Relaxed structures from a DFT study of the Σ79 (11 1 6)[11-2] symmetric tilt grain boundary in bcc Ta

They can include metastable forms and reference structures, such as a clean host or a free molecule. Learned potentials proposed many of the starting structures, and made any amorphous part.

One form of the boundary (Ta94), relaxed in r2SCAN:
94
Lattice="8.0951 0 0 1.3492 8.4795 0 0 0 25.1787" pbc="T T T"
Ta 8.403 3.266 0.145
Ta 1.631 6.265 0.341
Ta 1.627 0.798 0.62
Ta 2.971 3.806 0.906
Ta 4.325 6.793 1.139
Ta 4.359 1.315 1.425
Ta 5.708 4.323 1.693
Ta 7.066 7.299 1.909
Ta 7.062 1.885 2.268
Ta 8.384 4.875 2.589
Ta 1.634 7.895 2.754
Ta 1.619 2.412 3.015
Ta 2.975 5.384 3.213
Ta 4.367 8.402 3.395
Ta 4.427 2.944 3.789
Ta 5.712 5.834 3.981
Ta 5.744 0.354 4.181
Ta 7.067 3.536 4.975
Ta 8.428 6.526 5.103
Ta 0.256 1.077 5.25
Ta 1.713 4.121 5.339
Ta 3.113 7.04 5.366
Ta 2.969 1.596 5.617
Ta 4.513 4.147 6.346
Ta 5.792 6.882 6.443
Ta 5.443 1.257 6.602
Ta 2.364 0.064 7.63
Ta 2.545 5.729 7.633
Ta 1.23 2.823 7.664
Ta 9.022 8.233 7.735
Ta 7.834 5.311 7.909
Ta 6.607 2.579 8.439
Ta 6.467 7.934 8.865
Ta 5.176 5.013 8.969
Ta 3.817 2.061 9.092
Ta 2.417 4.325 9.897
Ta 3.759 7.286 9.851
Ta 1.043 1.339 10.033
Ta 9.112 6.805 10.279
Ta 7.821 3.826 10.53
Ta 6.481 0.838 10.846
Ta 6.484 6.287 11.147
Ta 5.151 3.293 11.335
Ta 3.804 0.343 11.66
Ta 3.765 5.719 12
Ta 2.415 2.766 12.164
Ta 2.394 8.239 12.443
Ta 1.041 5.213 12.734
Ta 7.813 2.214 12.93
Ta 7.817 7.682 13.209
Ta 6.473 4.674 13.496
Ta 5.119 1.687 13.729
Ta 5.085 7.165 14.015
Ta 3.737 4.157 14.282
Ta 2.378 1.18 14.498
Ta 2.382 6.594 14.857
Ta 1.06 3.604 15.179
Ta 7.81 0.584 15.343
Ta 7.825 6.068 15.604
Ta 6.469 3.096 15.802
Ta 5.077 0.078 15.985
Ta 5.018 5.536 16.378
Ta 3.732 2.645 16.57
Ta 3.701 8.125 16.77
Ta 2.378 4.944 17.564
Ta 1.016 1.953 17.692
Ta 9.188 7.403 17.839
Ta 7.731 4.359 17.928
Ta 6.331 1.439 17.955
Ta 6.475 6.884 18.206
Ta 4.931 4.333 18.936
Ta 3.652 1.597 19.033
Ta 4.001 7.223 19.191
Ta 6.9 2.75 20.222
Ta 7.08 8.415 20.22
Ta 0.422 0.247 20.324
Ta 8.214 5.657 20.254
Ta 1.61 3.168 20.498
Ta 2.838 5.901 21.028
Ta 2.977 0.546 21.454
Ta 4.268 3.467 21.558
Ta 5.627 6.419 21.681
Ta 5.685 1.194 22.44
Ta 7.028 4.154 22.487
Ta 8.401 7.141 22.622
Ta 0.332 1.674 22.869
Ta 1.623 4.653 23.12
Ta 2.964 7.642 23.435
Ta 2.961 2.193 23.736
Ta 4.294 5.187 23.924
Ta 5.641 8.136 24.249
Ta 5.679 2.761 24.59
Ta 7.029 5.713 24.753
Ta 7.05 0.241 25.032

One form of the boundary (Ta192), relaxed in r2SCAN:
192
Lattice="16.1902 0 0 1.3492 8.4795 0 0 0 25.7144" pbc="T T T"
Ta 15.527 2.467 0.244
Ta 7.419 2.497 0.28
Ta 8.771 5.51 0.51
Ta 16.863 5.477 0.516
Ta 0.705 0.015 0.808
Ta 8.825 0.018 0.776
Ta 2.016 2.999 1.035
Ta 10.169 3.033 1.081
Ta 3.404 5.972 1.26
Ta 11.497 5.961 1.289
Ta 3.425 0.601 1.632
Ta 11.557 0.57 1.552
Ta 12.878 3.581 1.884
Ta 4.674 3.543 2.06
Ta 6.061 6.628 2.117
Ta 14.194 6.557 2.131
Ta 14.237 1.077 2.343
Ta 6.136 1.126 2.369
Ta 7.424 4.087 2.535
Ta 15.538 4.075 2.598
Ta 8.811 7.13 2.787
Ta 16.838 7.072 2.87
Ta 8.83 1.581 3.168
Ta 0.781 1.614 3.278
Ta 1.985 4.471 3.346
Ta 11.474 7.507 3.446
Ta 10.143 4.48 3.507
Ta 3.277 7.455 3.459
Ta 11.501 2.075 3.954
Ta 4.711 0.034 4.477
Ta 4.797 5.374 4.547
Ta 14.258 8.239 4.472
Ta 14.262 2.754 4.592
Ta 6.354 2.868 4.65
Ta 12.882 5.46 4.626
Ta 7.489 5.885 4.652
Ta 3.488 2.746 4.995
Ta 15.697 5.708 4.97
Ta 7.475 0.056 5.265
Ta 16.972 8.425 5.423
Ta 2.16 0.089 5.714
Ta 2.225 5.647 5.732
Ta 8.993 2.56 5.879
Ta 0.624 2.849 5.874
Ta 9.975 5.851 5.947
Ta 11.606 8.314 5.853
Ta 11.784 3.545 6.28
Ta 7.353 4.612 6.878
Ta 14.096 1.599 7.011
Ta 6.039 1.659 6.974
Ta 14.361 4.449 6.998
Ta 6.177 7.242 6.975
Ta 14.379 7.274 7.066
Ta 4.668 4.247 7.256
Ta 3.385 1.322 7.612
Ta 11.407 1.205 7.733
Ta 11.9 6.105 7.897
Ta 3.408 6.754 7.888
Ta 2.067 3.751 8.082
Ta 0.65 0.734 8.214
Ta 8.729 0.591 8.262
Ta 10.025 3.782 8.314
Ta 16.777 6.103 8.253
Ta 8.844 6.305 8.655
Ta 7.409 3.108 9.039
Ta 15.653 3.158 8.987
Ta 6.037 0.156 9.236
Ta 14.167 0.182 9.288
Ta 12.802 2.952 9.385
Ta 6.061 5.676 9.424
Ta 14.228 5.674 9.562
Ta 4.694 2.669 9.699
Ta 4.678 8.133 9.96
Ta 12.799 8.091 9.99
Ta 3.34 5.134 10.171
Ta 11.429 5.113 10.432
Ta 1.993 2.111 10.475
Ta 10.136 2.063 10.504
Ta 1.987 7.597 10.67
Ta 10.138 7.582 10.779
Ta 16.878 4.64 10.996
Ta 8.738 4.561 11.061
Ta 7.414 1.555 11.289
Ta 15.53 1.587 11.28
Ta 7.396 7.042 11.541
Ta 15.513 7.093 11.594
Ta 6.042 4.064 11.826
Ta 14.174 4.051 11.825
Ta 4.678 1.044 12.059
Ta 12.806 1.08 12.051
Ta 4.683 6.519 12.298
Ta 12.855 6.532 12.405
Ta 3.345 3.524 12.569
Ta 11.477 3.497 12.667
Ta 1.997 0.502 12.847
Ta 10.13 0.498 12.85
Ta 2.013 6.013 13.101
Ta 10.12 5.983 13.137
Ta 0.677 3.002 13.373
Ta 8.769 2.969 13.367
Ta 8.714 8.461 13.633
Ta 16.834 8.464 13.665
Ta 7.371 5.447 13.938
Ta 15.524 5.48 13.892
Ta 6.043 2.518 14.147
Ta 14.136 2.508 14.117
Ta 5.983 7.909 14.409
Ta 14.115 7.879 14.489
Ta 4.661 4.898 14.742
Ta 12.865 4.937 14.917
Ta 3.345 1.923 14.989
Ta 11.478 1.852 14.974
Ta 3.303 7.403 15.2
Ta 11.403 7.354 15.226
Ta 10.115 4.392 15.392
Ta 2.002 4.405 15.455
Ta 8.729 1.35 15.644
Ta 0.702 1.407 15.727
Ta 8.709 6.898 16.026
Ta 16.758 6.865 16.135
Ta 15.555 4.009 16.204
Ta 6.066 0.973 16.303
Ta 14.262 1.025 16.316
Ta 7.396 3.999 16.364
Ta 6.038 6.404 16.812
Ta 3.282 0.24 17.329
Ta 12.829 8.446 17.335
Ta 12.742 3.105 17.404
Ta 3.278 5.725 17.449
Ta 10.05 2.595 17.51
Ta 4.658 3.02 17.483
Ta 11.185 5.611 17.507
Ta 1.842 2.772 17.828
Ta 14.051 5.734 17.852
Ta 10.065 8.423 18.122
Ta 0.568 0.055 18.281
Ta 15.315 2.833 18.59
Ta 15.379 8.391 18.571
Ta 5.933 0.166 18.71
Ta 16.915 5.63 18.731
Ta 8.546 5.92 18.736
Ta 7.565 2.629 18.805
Ta 5.755 4.934 19.137
Ta 10.186 3.867 19.735
Ta 11.362 1.238 19.833
Ta 11.501 6.82 19.832
Ta 3.16 1.206 19.923
Ta 3.178 4.031 19.855
Ta 3.443 6.881 19.868
Ta 12.871 4.232 20.113
Ta 14.154 7.157 20.469
Ta 6.132 7.274 20.59
Ta 14.132 1.725 20.746
Ta 5.639 2.374 20.754
Ta 15.472 4.729 20.94
Ta 0.763 2.376 21.11
Ta 16.89 7.745 21.071
Ta 8.81 7.888 21.12
Ta 7.514 4.698 21.171
Ta 8.696 2.175 21.512
Ta 1.886 5.321 21.844
Ta 10.131 5.372 21.896
Ta 3.372 8.297 22.145
Ta 11.502 8.324 22.093
Ta 4.738 5.528 22.242
Ta 11.479 2.803 22.281
Ta 3.311 2.806 22.419
Ta 12.846 5.81 22.557
Ta 12.861 0.347 22.817
Ta 4.741 0.388 22.848
Ta 14.199 3.346 23.028
Ta 6.11 3.367 23.289
Ta 15.546 6.368 23.332
Ta 7.403 6.417 23.361
Ta 15.552 0.882 23.527
Ta 7.402 0.898 23.636
Ta 0.661 3.839 23.853
Ta 8.801 3.918 23.918
Ta 2.01 6.892 24.137
Ta 10.125 6.924 24.146
Ta 10.144 1.437 24.398
Ta 2.026 1.387 24.451
Ta 3.365 4.429 24.682
Ta 11.497 4.415 24.683
Ta 4.734 7.4 24.909
Ta 12.861 7.435 24.917
Ta 12.856 1.961 25.155
Ta 4.684 1.948 25.262
Ta 14.194 4.956 25.426
Ta 6.063 4.982 25.524
Ta 7.41 7.982 25.707
Ta 15.542 7.977 25.704

One form of the boundary (Ta192), relaxed in r2SCAN:
192
Lattice="9.4443 8.4795 0 -6.7459 8.4795 0 0 0 25.7295" pbc="T T T"
Ta 6.001 9.541 0.266
Ta -2.074 9.572 0.264
Ta -2.08 4.078 0.498
Ta -0.703 12.525 0.484
Ta 7.387 7.079 0.746
Ta -0.728 7.074 0.757
Ta -0.703 1.562 1.019
Ta 0.657 10.079 1.028
Ta 0.622 4.586 1.268
Ta 1.995 13.122 1.32
Ta 1.997 7.623 1.545
Ta 3.316 16.058 1.627
Ta 2.016 2.107 1.779
Ta 3.309 5.164 1.889
Ta 3.32 10.577 1.872
Ta 4.655 13.59 2.142
Ta -3.45 8.114 2.315
Ta 4.669 8.115 2.383
Ta 6.008 11.138 2.61
Ta 6.114 5.679 2.784
Ta -2.066 5.688 2.88
Ta -0.743 8.715 3.006
Ta -2.045 11.498 2.971
Ta 7.413 8.613 3.103
Ta -0.724 3.138 3.252
Ta 0.804 11.61 3.342
Ta 0.715 6.366 3.659
Ta 0.62 0.748 4.01
Ta 1.915 3.839 3.993
Ta 1.968 9.088 4.129
Ta 1.909 14.546 4.117
Ta 3.397 12.204 4.241
Ta -4.72 6.769 4.427
Ta 3.811 6.075 4.46
Ta -3.453 9.712 4.533
Ta 4.736 9.799 4.708
Ta 5.979 12.71 5.079
Ta -1.859 7.212 5.293
Ta 6.256 7.298 5.299
Ta -0.739 10.052 5.316
Ta -0.5 12.929 5.328
Ta -0.781 4.6 5.42
Ta 7.363 10.161 5.367
Ta 3.67 3.535 6.052
Ta 1.876 5.894 6.371
Ta 3.467 8.392 6.437
Ta 1.986 11.312 6.438
Ta 0.899 2.654 6.473
Ta -4.475 8.542 6.611
Ta 3.619 14.088 6.604
Ta 8.928 8.316 6.742
Ta 0.758 8.634 7.127
Ta 0.864 14.214 7.33
Ta 4.836 11.112 7.358
Ta -1.739 2.814 7.7
Ta 4.783 5.501 7.674
Ta -0.548 5.779 7.691
Ta -0.574 11.289 7.729
Ta -3.271 5.313 7.808
Ta 6.145 8.413 7.804
Ta -1.922 8.293 7.893
Ta -3.322 10.599 8.416
Ta 2.075 4.507 8.817
Ta 3.364 7.534 8.824
Ta -4.708 7.471 8.888
Ta 3.381 12.946 8.976
Ta 0.733 1.538 9.097
Ta 2.176 10.134 9.08
Ta 2.035 15.563 9.401
Ta 0.741 7.119 9.552
Ta 0.722 12.597 9.691
Ta -0.631 4.028 9.827
Ta 7.501 9.547 9.938
Ta -0.575 9.602 9.996
Ta 6.108 6.613 10.14
Ta -1.967 6.551 10.256
Ta 6.075 11.999 10.335
Ta -1.958 12.083 10.423
Ta 4.847 9.073 10.718
Ta -3.284 9.041 10.781
Ta 3.427 5.988 11.007
Ta -4.648 5.955 11.069
Ta 2.072 3.014 11.244
Ta 3.427 11.49 11.298
Ta -6.021 8.482 11.535
Ta 2.128 8.498 11.521
Ta 0.724 5.479 11.848
Ta 2.052 13.983 11.766
Ta 0.721 10.982 12.047
Ta -0.643 2.451 12.084
Ta 7.447 7.972 12.293
Ta -0.62 7.966 12.358
Ta -0.639 13.462 12.523
Ta -1.97 4.933 12.611
Ta -2.014 10.417 12.826
Ta 6.118 10.43 12.853
Ta -3.303 7.418 13.131
Ta 4.772 7.387 13.128
Ta 3.401 4.434 13.348
Ta 4.779 12.881 13.363
Ta -4.689 9.88 13.61
Ta 3.427 9.885 13.622
Ta 2.041 6.88 13.893
Ta 3.402 15.397 13.883
Ta 2.076 12.373 14.133
Ta 0.703 3.837 14.184
Ta 0.701 9.336 14.41
Ta -0.617 0.901 14.492
Ta 0.682 14.852 14.643
Ta -0.622 6.382 14.737
Ta -0.611 11.795 14.754
Ta -1.956 3.369 15.007
Ta -1.971 8.844 15.248
Ta 6.148 8.845 15.18
Ta -3.31 5.821 15.475
Ta -3.416 11.28 15.649
Ta 4.765 11.271 15.744
Ta 4.743 5.461 15.835
Ta 3.442 8.244 15.871
Ta -4.715 8.346 15.968
Ta 3.422 13.821 16.117
Ta 1.894 5.349 16.207
Ta 1.983 10.593 16.524
Ta 0.784 13.12 16.858
Ta 2.079 16.212 16.874
Ta 0.789 2.413 16.982
Ta 0.73 7.871 16.994
Ta -0.699 4.755 17.106
Ta 7.419 10.19 17.291
Ta -1.113 10.884 17.325
Ta 6.151 7.247 17.398
Ta -2.038 7.16 17.573
Ta -3.281 4.249 17.943
Ta 3.198 4.03 18.192
Ta -4.665 6.798 18.232
Ta 3.438 6.907 18.181
Ta -3.558 9.661 18.164
Ta 4.557 9.747 18.158
Ta 3.48 12.359 18.284
Ta -0.972 13.425 18.917
Ta 0.822 11.065 19.236
Ta 0.713 5.647 19.302
Ta -0.768 8.567 19.301
Ta 1.799 14.305 19.338
Ta -0.92 2.871 19.469
Ta 7.174 8.417 19.475
Ta -6.23 8.643 19.606
Ta 1.941 8.325 19.992
Ta 1.834 2.745 20.195
Ta -2.137 5.847 20.222
Ta -2.084 11.458 20.539
Ta 3.272 5.67 20.594
Ta 3.246 11.18 20.555
Ta 4.438 14.145 20.565
Ta -3.447 8.546 20.668
Ta 5.969 11.646 20.673
Ta 4.621 8.666 20.758
Ta 6.02 6.36 21.28
Ta -0.666 9.425 21.689
Ta 0.623 12.452 21.681
Ta -0.683 4.013 21.841
Ta 7.406 9.488 21.753
Ta 0.522 6.825 21.945
Ta 1.965 15.421 21.961
Ta 0.663 1.396 22.266
Ta 1.957 9.84 22.417
Ta 1.976 4.362 22.556
Ta 3.329 12.931 22.692
Ta -4.803 7.412 22.802
Ta 3.273 7.357 22.86
Ta -3.409 10.346 23.005
Ta 4.665 10.408 23.12
Ta -3.377 4.96 23.2
Ta 4.657 4.876 23.287
Ta -2.149 7.886 23.583
Ta 5.982 7.918 23.645
Ta -0.728 10.971 23.871
Ta 7.346 11.004 23.934
Ta 0.626 13.945 24.108
Ta -0.728 5.469 24.163
Ta 0.57 8.461 24.386
Ta 8.719 8.477 24.4
Ta 0.647 2.976 24.631
Ta 1.975 11.48 24.713
Ta 1.977 5.977 24.912
Ta 3.341 14.508 24.949
Ta -4.749 8.987 25.157
Ta 3.318 8.993 25.223
Ta 3.338 3.497 25.388
Ta 4.668 12.026 25.476
Ta -3.42 6.529 25.717
Ta 4.712 6.542 25.691

One form of the boundary (Ta94), relaxed in r2SCAN:
94
Lattice="8.0951 0 0 1.3492 8.4795 0 0 0 25.2036" pbc="T T T"
Ta 6.451 0.109 0.042
Ta 7.834 3.206 0.362
Ta 1.071 6.189 0.714
Ta 1.061 0.687 0.885
Ta 2.397 3.723 1.154
Ta 3.765 6.692 1.396
Ta 3.742 1.261 1.673
Ta 5.119 4.19 2
Ta 6.465 1.645 2.22
Ta 6.456 7.188 2.166
Ta 7.821 4.877 2.973
Ta 1.051 2.381 3.23
Ta 9.219 7.889 3.204
Ta 2.526 5.354 3.429
Ta 3.851 8.414 3.663
Ta 3.703 2.634 4.314
Ta 5.3 5.552 4.41
Ta 6.464 2.775 4.506
Ta 6.478 8.46 4.56
Ta 1.629 4.148 5.592
Ta 0.5 1.264 5.735
Ta 3.055 6.998 5.663
Ta 8.401 6.883 5.882
Ta 7.127 4.24 6.537
Ta 5.835 1.19 6.79
Ta 5.71 6.701 6.923
Ta 4.405 3.725 6.963
Ta 3.037 0.706 7.187
Ta 1.667 2.991 8.032
Ta 3.012 5.932 7.97
Ta 1.681 8.478 8.182
Ta 8.393 5.551 8.518
Ta 7.069 2.511 8.805
Ta 7.048 8.012 9.034
Ta 5.703 4.989 9.289
Ta 4.372 2.006 9.467
Ta 4.394 7.498 9.817
Ta 3.007 4.405 10.147
Ta 1.674 1.444 10.323
Ta 1.655 6.933 10.594
Ta 8.381 3.903 10.883
Ta 7.048 0.924 11.111
Ta 7.045 6.389 11.392
Ta 5.696 3.372 11.677
Ta 4.364 0.392 11.903
Ta 4.349 5.842 12.19
Ta 2.979 2.842 12.466
Ta 2.994 8.371 12.644
Ta 1.61 5.273 12.964
Ta 8.373 2.291 13.316
Ta 8.384 7.792 13.487
Ta 7.047 4.756 13.756
Ta 5.679 1.788 13.998
Ta 5.702 7.219 14.275
Ta 4.325 4.289 14.602
Ta 2.988 1.292 14.768
Ta 2.979 6.835 14.822
Ta 1.623 3.603 15.575
Ta 0.225 0.591 15.806
Ta 8.394 6.099 15.832
Ta 6.919 3.126 16.031
Ta 5.594 0.065 16.265
Ta 5.742 5.846 16.916
Ta 4.144 2.928 17.012
Ta 2.981 5.704 17.107
Ta 2.966 0.019 17.162
Ta 7.815 4.332 18.194
Ta 6.389 1.482 18.265
Ta 8.944 7.216 18.337
Ta 1.044 1.596 18.483
Ta 2.317 4.24 19.139
Ta 3.61 7.29 19.392
Ta 3.734 1.778 19.525
Ta 5.039 4.755 19.565
Ta 6.407 7.773 19.788
Ta 6.432 2.548 20.572
Ta 7.778 5.488 20.634
Ta 7.763 0.002 20.783
Ta 1.051 2.928 21.12
Ta 2.375 5.968 21.407
Ta 2.397 0.467 21.636
Ta 3.741 3.491 21.89
Ta 5.072 6.474 22.069
Ta 5.05 0.981 22.419
Ta 6.437 4.074 22.749
Ta 7.771 7.035 22.925
Ta 7.789 1.547 23.196
Ta 1.063 4.577 23.485
Ta 2.397 7.556 23.713
Ta 2.399 2.091 23.994
Ta 3.749 5.107 24.279
Ta 5.08 8.088 24.504
Ta 5.095 2.638 24.792
Ta 6.465 5.637 25.068

One form of the boundary (Ta100), relaxed in r2SCAN:
100
Lattice="8.0951 0 0 1.3492 8.4795 0 0 0 26.7835" pbc="T T T"
Ta 0.519 3.222 0.132
Ta 1.859 6.247 0.458
Ta 1.836 0.748 0.698
Ta 3.181 3.754 0.976
Ta 4.553 6.777 1.256
Ta 4.544 1.261 1.458
Ta 5.927 4.298 1.703
Ta 7.302 7.278 1.993
Ta 7.282 1.802 2.18
Ta 8.628 4.842 2.524
Ta 1.858 7.849 2.912
Ta 1.823 2.352 3.114
Ta 3.179 5.395 3.347
Ta 4.562 8.345 3.593
Ta 4.536 2.846 3.718
Ta 6.003 5.908 4.079
Ta 5.957 0.4 4.286
Ta 7.307 3.327 4.47
Ta 8.672 6.417 5.08
Ta 0.5 0.963 5.531
Ta 1.833 3.955 5.532
Ta 3.295 7.03 5.742
Ta 3.272 1.498 5.832
Ta 4.57 4.407 5.848
Ta 6.344 7.499 6.492
Ta 6.014 1.715 6.737
Ta 7.206 4.433 6.828
Ta 2.032 5.743 7.992
Ta 4.828 6.042 7.99
Ta 2.37 0.281 8.066
Ta 3.81 3.185 8.059
Ta 0.942 2.743 8.244
Ta 8.995 8.421 8.485
Ta 7.603 5.606 9.14
Ta 6.39 2.513 9.343
Ta 6.305 8.14 9.459
Ta 4.921 4.836 10.209
Ta 3.495 1.867 10.298
Ta 3.521 7.355 10.383
Ta 2.138 4.368 10.552
Ta 0.809 1.34 10.802
Ta 8.94 6.889 11.098
Ta 7.623 3.846 11.477
Ta 6.271 0.846 11.686
Ta 6.302 6.375 12.004
Ta 4.912 3.278 12.357
Ta 3.549 0.31 12.515
Ta 3.532 5.798 12.752
Ta 2.152 2.787 12.995
Ta 2.175 8.268 13.234
Ta 8.925 5.257 13.524
Ta 7.586 2.232 13.849
Ta 7.608 7.732 14.089
Ta 6.264 4.726 14.368
Ta 4.892 1.703 14.647
Ta 4.901 7.219 14.85
Ta 3.517 4.181 15.095
Ta 2.143 1.202 15.384
Ta 2.163 6.678 15.571
Ta 0.817 3.638 15.916
Ta 7.587 0.631 16.304
Ta 7.621 6.128 16.505
Ta 6.266 3.084 16.739
Ta 4.882 0.134 16.985
Ta 4.908 5.633 17.11
Ta 3.441 2.572 17.471
Ta 3.487 8.079 17.678
Ta 2.137 5.152 17.862
Ta 0.773 2.063 18.472
Ta 7.612 4.524 18.924
Ta 8.944 7.516 18.923
Ta 6.15 1.449 19.134
Ta 4.875 4.073 19.239
Ta 6.173 6.982 19.224
Ta 3.1 0.981 19.883
Ta 3.43 6.764 20.129
Ta 2.239 4.046 20.219
Ta 4.616 2.438 21.382
Ta 7.412 2.737 21.383
Ta 5.634 5.295 21.451
Ta 7.075 8.198 21.457
Ta 8.502 5.736 21.635
Ta 0.449 0.058 21.876
Ta 1.841 2.873 22.532
Ta 3.055 5.967 22.735
Ta 3.139 0.34 22.851
Ta 4.523 3.643 23.601
Ta 5.95 6.613 23.69
Ta 5.923 1.124 23.775
Ta 7.306 4.112 23.944
Ta 8.636 7.139 24.194
Ta 0.504 1.59 24.49
Ta 1.822 4.634 24.869
Ta 3.173 7.634 25.078
Ta 3.143 2.104 25.396
Ta 4.533 5.201 25.749
Ta 5.895 8.17 25.907
Ta 5.912 2.681 26.144
Ta 7.293 5.692 26.387
Ta 7.269 0.211 26.625

The cleaved cell (Ta94), relaxed in r2SCAN:
94
Lattice="8.0951 0 0 1.3492 8.4795 0 0 0 38.1787" pbc="T T F"
Ta 2.368 0.409 7.068
Ta 2.434 5.975 7.304
Ta 1.089 2.971 7.47
Ta 9.21 8.435 7.609
Ta 7.88 5.405 7.85
Ta 6.532 2.392 8.079
Ta 6.497 7.862 8.327
Ta 5.197 4.85 8.57
Ta 3.804 1.883 8.797
Ta 3.78 7.334 9.183
Ta 2.427 4.352 9.416
Ta 1.079 1.346 9.649
Ta 9.152 6.82 9.912
Ta 7.797 3.812 10.146
Ta 6.453 0.8 10.396
Ta 6.47 6.263 10.675
Ta 5.122 3.266 10.905
Ta 3.777 0.266 11.207
Ta 3.767 5.741 11.504
Ta 2.412 2.747 11.762
Ta 2.402 8.222 12.046
Ta 1.051 5.21 12.338
Ta 7.822 2.209 12.514
Ta 7.809 7.663 12.775
Ta 6.466 4.668 13.051
Ta 5.115 1.674 13.278
Ta 5.078 7.143 13.551
Ta 3.733 4.15 13.835
Ta 2.376 1.169 14.08
Ta 2.384 6.59 14.435
Ta 1.06 3.596 14.753
Ta 7.805 0.575 14.931
Ta 7.818 6.061 15.175
Ta 6.465 3.084 15.37
Ta 5.074 0.071 15.541
Ta 5.011 5.522 15.937
Ta 3.734 2.642 16.139
Ta 3.705 8.126 16.338
Ta 2.371 4.943 17.129
Ta 1.011 1.949 17.273
Ta 9.181 7.402 17.419
Ta 6.323 1.432 17.523
Ta 7.722 4.363 17.492
Ta 6.457 6.879 17.771
Ta 4.923 4.327 18.503
Ta 3.643 1.59 18.604
Ta 3.984 7.215 18.764
Ta 6.896 2.749 19.791
Ta 8.216 5.651 19.816
Ta 7.073 8.409 19.791
Ta 0.416 0.234 19.905
Ta 1.61 3.159 20.066
Ta 2.837 5.886 20.608
Ta 2.977 0.529 21.027
Ta 4.27 3.449 21.123
Ta 5.632 6.403 21.252
Ta 5.683 1.179 22.017
Ta 7.034 4.141 22.058
Ta 8.4 7.125 22.189
Ta 0.328 1.654 22.422
Ta 1.63 4.631 22.691
Ta 2.963 7.616 23.016
Ta 2.964 2.165 23.31
Ta 4.304 5.16 23.496
Ta 5.641 8.112 23.838
Ta 5.676 2.74 24.158
Ta 7.027 5.695 24.326
Ta 7.044 0.211 24.607
Ta 8.411 3.234 24.864
Ta 1.645 6.228 25.109
Ta 1.639 0.752 25.391
Ta 3 3.774 25.668
Ta 4.327 6.761 25.895
Ta 4.337 1.278 26.176
Ta 5.711 4.294 26.437
Ta 7.056 7.28 26.683
Ta 7.072 1.816 26.966
Ta 8.412 4.82 27.266
Ta 1.658 7.82 27.494
Ta 1.645 2.359 27.779
Ta 2.983 5.364 28.044
Ta 4.336 8.372 28.296
Ta 4.361 2.889 28.55
Ta 5.713 5.899 28.774
Ta 5.718 0.396 29.003
Ta 7.098 3.432 29.38
Ta 8.481 6.397 29.609
Ta 0.338 0.94 29.851
Ta 1.727 3.944 30.109
Ta 3.069 6.958 30.344
Ta 3.049 1.499 30.586
Ta 4.379 4.517 30.721
Ta 5.726 7.511 30.89
Ta 5.659 1.954 31.11
